Relaxed surfaces of ScBiO4 (P2/c)

Miller indices refer to the conventional cell with roughly a = 4.9 Å, b = 5.8 Å, c = 5.3 Å, beta = 89.5°. A slab's termination, or an adsorbate's site, needn't be the most stable one. Unless it was free, the lattice is the bulk crystal's, which may come from another functional.

A (11-1) slab with H added as an adsorbate (6 Bi, 1 H, 24 O and 6 Sc atoms, net moment 1 μB), relaxed in r2SCAN with the first 24 atoms held:
37
Lattice="7.155 0 0 -3.2771 6.8545 0 0 0 24.7243" pbc="T T F"
O 0.36 2.837 6.763
O -0.549 1.801 7.182
O -1.904 6.445 7.342
Bi 5.047 3.551 7.557
O 1.162 6.206 7.685
Sc 3.259 6.715 7.836
O 3.149 4.648 7.881
Sc 1.226 4.042 8.26
Bi 2.868 0.462 8.389
O -0.742 4.279 8.932
O 4.282 1.93 9.008
O 1.512 2.051 9.027
O 6.694 0.073 9.851
O 1.362 4.598 10.314
O -0.857 6.711 10.317
Bi 0.963 1.379 10.924
O 4.482 4.228 10.936
Sc -0.634 4.7 10.964
Sc 4.512 2.154 11.26
O -0.604 2.627 11.288
Bi 2.915 5.475 11.3
O 4.735 0.144 11.907
O 2.516 2.256 11.91
O -2.816 6.781 12.373
O -0.672 5.101 13.112
O 2.784 4.832 13.263
H -0.218 4.294 13.499
O 4.63 2.151 13.749
Sc 2.53 2.775 13.946
Bi 1.052 6.655 13.988
Sc -2.397 6.225 14.214
O 0.579 3.111 14.255
O 2.314 0.744 14.493
O 6.496 0.363 15.04
Bi -1.017 2.38 15.297
O 4.407 4.619 15.673
O 3.406 3.766 15.759

A (11-1) slab (6 Bi, 24 O and 6 Sc atoms), relaxed in r2SCAN with the first 24 atoms held:
36
Lattice="7.155 0 0 -3.2771 6.8545 0 0 0 24.7243" pbc="T T F"
O 0.36 2.837 6.763
O -0.549 1.801 7.182
O -1.904 6.445 7.342
Bi 5.047 3.551 7.557
O 1.162 6.206 7.685
Sc 3.259 6.715 7.836
O 3.149 4.648 7.881
Sc 1.226 4.042 8.26
Bi 2.868 0.462 8.389
O -0.742 4.279 8.932
O 4.282 1.93 9.008
O 1.512 2.051 9.027
O 6.694 0.073 9.851
O 1.362 4.598 10.314
O -0.857 6.711 10.317
Bi 0.963 1.379 10.924
O 4.482 4.228 10.936
Sc -0.634 4.7 10.964
Sc 4.512 2.154 11.26
O -0.604 2.627 11.288
Bi 2.915 5.475 11.3
O 4.735 0.144 11.907
O 2.516 2.256 11.91
O -2.816 6.781 12.373
O -0.529 4.941 13.09
O 4.595 2.48 13.345
O 2.721 4.919 13.286
Bi 0.976 6.407 13.94
Sc 2.696 2.874 14.061
Bi -0.844 3.082 14.294
Sc -2.529 6.513 14.312
O 2.351 0.778 14.399
O 6.51 1.024 14.76
O 0.978 3.532 14.976
O 4.976 4.46 15.339
O 3.74 3.818 15.599

A (11-1) slab (6 Bi, 24 O and 6 Sc atoms), relaxed in HSE06+D4 with the first 24 atoms held:
36
Lattice="7.155 0 0 -3.2771 6.8545 0 0 0 24.7243" pbc="T T F"
O 0.36 2.837 6.763
O -0.549 1.801 7.182
O -1.904 6.445 7.342
Bi 5.047 3.551 7.557
O 1.162 6.206 7.685
Sc 3.259 6.715 7.836
O 3.149 4.648 7.881
Sc 1.226 4.042 8.26
Bi 2.868 0.462 8.389
O -0.742 4.279 8.932
O 4.282 1.93 9.008
O 1.512 2.051 9.027
O 6.694 0.073 9.851
O 1.362 4.598 10.314
O -0.857 6.711 10.317
Bi 0.963 1.379 10.924
O 4.482 4.228 10.936
Sc -0.634 4.7 10.964
Sc 4.512 2.154 11.26
O -0.604 2.627 11.288
Bi 2.915 5.475 11.3
O 4.735 0.144 11.907
O 2.516 2.256 11.91
O -2.816 6.781 12.373
O 2.344 4.804 13.158
O -0.377 4.933 13.188
O 4.621 2.572 13.271
Bi 0.998 6.393 13.795
Sc 2.65 2.818 13.946
O 0.731 2.207 14.327
Sc 0.602 0.158 14.373
O 2.72 0.63 14.49
Bi -1.177 3.332 14.618
O 5.754 0.346 14.856
O 4.444 5.05 14.98
O 3.56 4.009 15.41

A (11-1) slab with H added as an adsorbate (6 Bi, 1 H, 24 O and 6 Sc atoms, net moment 1 μB), relaxed in HSE06+D4 with the first 24 atoms held:
37
Lattice="7.155 0 0 -3.2771 6.8545 0 0 0 24.7243" pbc="T T F"
O 0.36 2.837 6.763
O -0.549 1.801 7.182
O -1.904 6.445 7.342
Bi 5.047 3.551 7.557
O 1.162 6.206 7.685
Sc 3.259 6.715 7.836
O 3.149 4.648 7.881
Sc 1.226 4.042 8.26
Bi 2.868 0.462 8.389
O -0.742 4.279 8.932
O 4.282 1.93 9.008
O 1.512 2.051 9.027
O 6.694 0.073 9.851
O 1.362 4.598 10.314
O -0.857 6.711 10.317
Bi 0.963 1.379 10.924
O 4.482 4.228 10.936
Sc -0.634 4.7 10.964
Sc 4.512 2.154 11.26
O -0.604 2.627 11.288
Bi 2.915 5.475 11.3
O 4.735 0.144 11.907
O 2.516 2.256 11.91
O -2.816 6.781 12.373
O -0.661 5.129 13.098
O 2.741 4.833 13.224
H -0.212 4.325 13.482
O 4.623 2.174 13.688
Sc 2.526 2.794 13.917
Bi 1.053 6.674 13.956
O 0.58 3.123 14.212
Sc -2.378 6.274 14.204
O 2.327 0.77 14.474
O 6.489 0.4 14.979
Bi -1.024 2.403 15.222
O 4.398 4.66 15.641
O 3.422 3.807 15.725

A (11-1) slab with H added as an adsorbate (6 Bi, 1 H, 24 O and 6 Sc atoms, net moment 1 μB), relaxed in HSE06+D4 with the first 24 atoms held:
37
Lattice="7.155 0 0 -3.2771 6.8545 0 0 0 24.7243" pbc="T T F"
O 0.36 2.837 6.763
O -0.549 1.801 7.182
O -1.904 6.445 7.342
Bi 5.047 3.551 7.557
O 1.162 6.206 7.685
Sc 3.259 6.715 7.836
O 3.149 4.648 7.881
Sc 1.226 4.042 8.26
Bi 2.868 0.462 8.389
O -0.742 4.279 8.932
O 4.282 1.93 9.008
O 1.512 2.051 9.027
O 6.694 0.073 9.851
O 1.362 4.598 10.314
O -0.857 6.711 10.317
Bi 0.963 1.379 10.924
O 4.482 4.228 10.936
Sc -0.634 4.7 10.964
Sc 4.512 2.154 11.26
O -0.604 2.627 11.288
Bi 2.915 5.475 11.3
O 4.735 0.144 11.907
O 2.516 2.256 11.91
O -2.816 6.781 12.373
O 2.456 4.783 13.143
O -0.517 5.011 13.099
O 4.631 2.577 13.364
Sc 2.636 2.84 13.825
O 0.651 2.409 13.945
Bi 0.947 6.416 13.884
Sc 0.688 0.422 14.335
Bi -1.061 3.447 14.511
O 2.575 0.864 14.58
O 4.289 5.235 15.236
O 6.181 0.917 15.416
O 3.272 4.491 15.562
H 5.94 0.511 16.247
